Relaxed point defects in Y2Mn2O7 (Fd-3m)

Each is one defect in a periodic cell, named by the atoms that it adds and removes. Nearby atoms may have rearranged, and its site needn't be the most stable one. Unless it was free, the lattice is the bulk crystal's, which may come from another functional.

One O vacancy (Mn24O83Y24, net moment 74 μB), relaxed in r2SCAN:
131
Lattice="9.8985 -4.9492 4.9492 19.7969 0 0 14.8477 -4.9492 19.7969" pbc="T T T"
O 11.142 -0.76 1.2
O 21.032 -0.764 1.228
O 3.766 -1.118 1.619
O 13.586 -1.271 1.74
Y 9.898 -2.457 2.469
Mn 14.84 -2.496 2.5
Y 19.805 -2.47 2.503
Mn 4.948 -2.449 2.454
O 11.512 -1.169 3.644
O 23.49 -3.21 3.681
O 15.607 -1.255 3.73
O 5.715 -1.219 3.693
O 8.639 -1.231 3.706
O 18.533 -1.243 3.718
O 13.66 -3.329 3.829
O 21.415 -1.305 3.78
O 11.131 -3.72 4.181
O 21.042 -3.749 4.192
Y 7.419 -2.472 4.947
Mn 12.35 -2.436 4.911
Y 24.727 -4.939 4.961
Y 17.309 -2.477 4.952
Mn 22.249 -2.487 4.961
O 9.123 -3.71 6.185
O 16.017 -3.713 6.187
O 19.019 -3.713 6.187
O 23.082 -3.713 6.187
O 25.984 -3.711 6.185
O 11.131 -1.706 6.195
O 21.042 -1.718 6.224
Y 27.213 -4.95 7.425
Y 17.315 -4.946 7.42
Mn 22.244 -4.94 7.415
Mn 9.886 -2.472 7.424
Mn 19.797 -2.467 7.432
Y 24.727 -2.486 7.414
Mn 12.354 -4.984 7.459
Y 15.033 -2.361 7.538
O 11.133 -3.702 8.187
O 21.041 -3.674 8.184
O 13.664 -4.093 8.542
O 23.484 -4.214 8.694
O 8.647 -3.25 8.66
O 18.564 -3.235 8.671
O 16.125 -3.704 9.149
O 25.959 -3.721 9.136
Mn 24.738 -4.974 9.92
Y 29.704 -4.978 9.894
Mn 14.847 -4.929 9.872
Y 19.797 -4.944 9.881
Y 12.383 -2.49 9.861
Y 22.272 -2.477 9.905
Mn 27.21 -2.478 9.89
O 33.389 -6.156 10.634
O 23.558 -6.303 10.753
O 16.067 -5.708 11.126
O 26.018 -5.701 11.144
O 11.15 -3.724 11.114
O 14.082 -3.698 11.103
O 21.034 -3.718 11.138
O 27.991 -3.709 11.132
O 18.097 -3.701 11.152
O 23.973 -3.74 11.153
O 18.547 -6.183 11.598
O 28.46 -6.18 11.611
Mn 17.317 -4.951 12.37
Y 22.27 -4.983 12.357
Y 12.384 -4.946 12.369
Mn 27.246 -4.923 12.379
O 16.085 -3.717 13.135
O 25.991 -3.701 13.146
O 16.551 -6.196 13.601
O 20.56 -6.183 13.61
O 23.531 -6.159 13.629
O 26.496 -6.15 13.645
O 30.46 -6.178 13.621
O 33.408 -6.193 13.61
O 18.554 -4.187 13.618
O 28.475 -4.169 13.605
O 11.148 -3.717 14.075
O 21.03 -3.711 14.085
Mn 19.796 -4.954 14.849
Mn 29.707 -4.94 14.848
Mn 27.251 -7.416 14.879
Y 14.862 -4.968 14.853
Y 24.721 -4.892 14.874
O 18.555 -6.193 15.602
O 28.473 -6.176 15.632
O 25.995 -6.651 16.09
O 35.878 -6.661 16.084
O 21.042 -5.722 16.074
O 30.933 -5.712 16.09
O 23.526 -6.182 16.542
O 33.402 -6.194 16.56
Y 19.772 -7.45 17.265
Mn 24.757 -7.424 17.313
Y 29.709 -7.43 17.341
Mn 34.644 -7.425 17.327
Mn 22.296 -4.956 17.296
Y 27.232 -4.945 17.319
Mn 32.165 -4.946 17.324
Y 17.321 -4.933 17.356
O 23.524 -8.208 18.549
O 18.582 -6.205 18.533
O 21.546 -6.222 18.523
O 33.403 -8.178 18.566
O 25.511 -6.197 18.551
O 28.459 -6.186 18.566
O 31.398 -6.177 18.569
O 35.407 -6.186 18.556
Y 19.982 -5.064 19.683
Mn 22.301 -7.455 19.789
Y 27.221 -7.431 19.799
Mn 32.16 -7.415 19.801
Y 37.129 -7.386 19.812
Mn 24.746 -4.958 19.79
Mn 34.633 -4.95 19.794
O 23.513 -6.196 20.557
O 33.393 -6.185 20.572
O 23.046 -8.677 21.023
O 25.984 -8.664 21.04
O 32.94 -8.658 21.031
O 35.896 -8.639 21.046
O 38.828 -8.629 21.02
O 21.074 -6.674 21.026
O 30.909 -6.662 21.044
O 28.922 -8.678 21.063
O 30.967 -8.669 23.023
O 40.813 -8.651 23.03
O 23.496 -9.123 23.505
O 33.409 -9.136 23.503
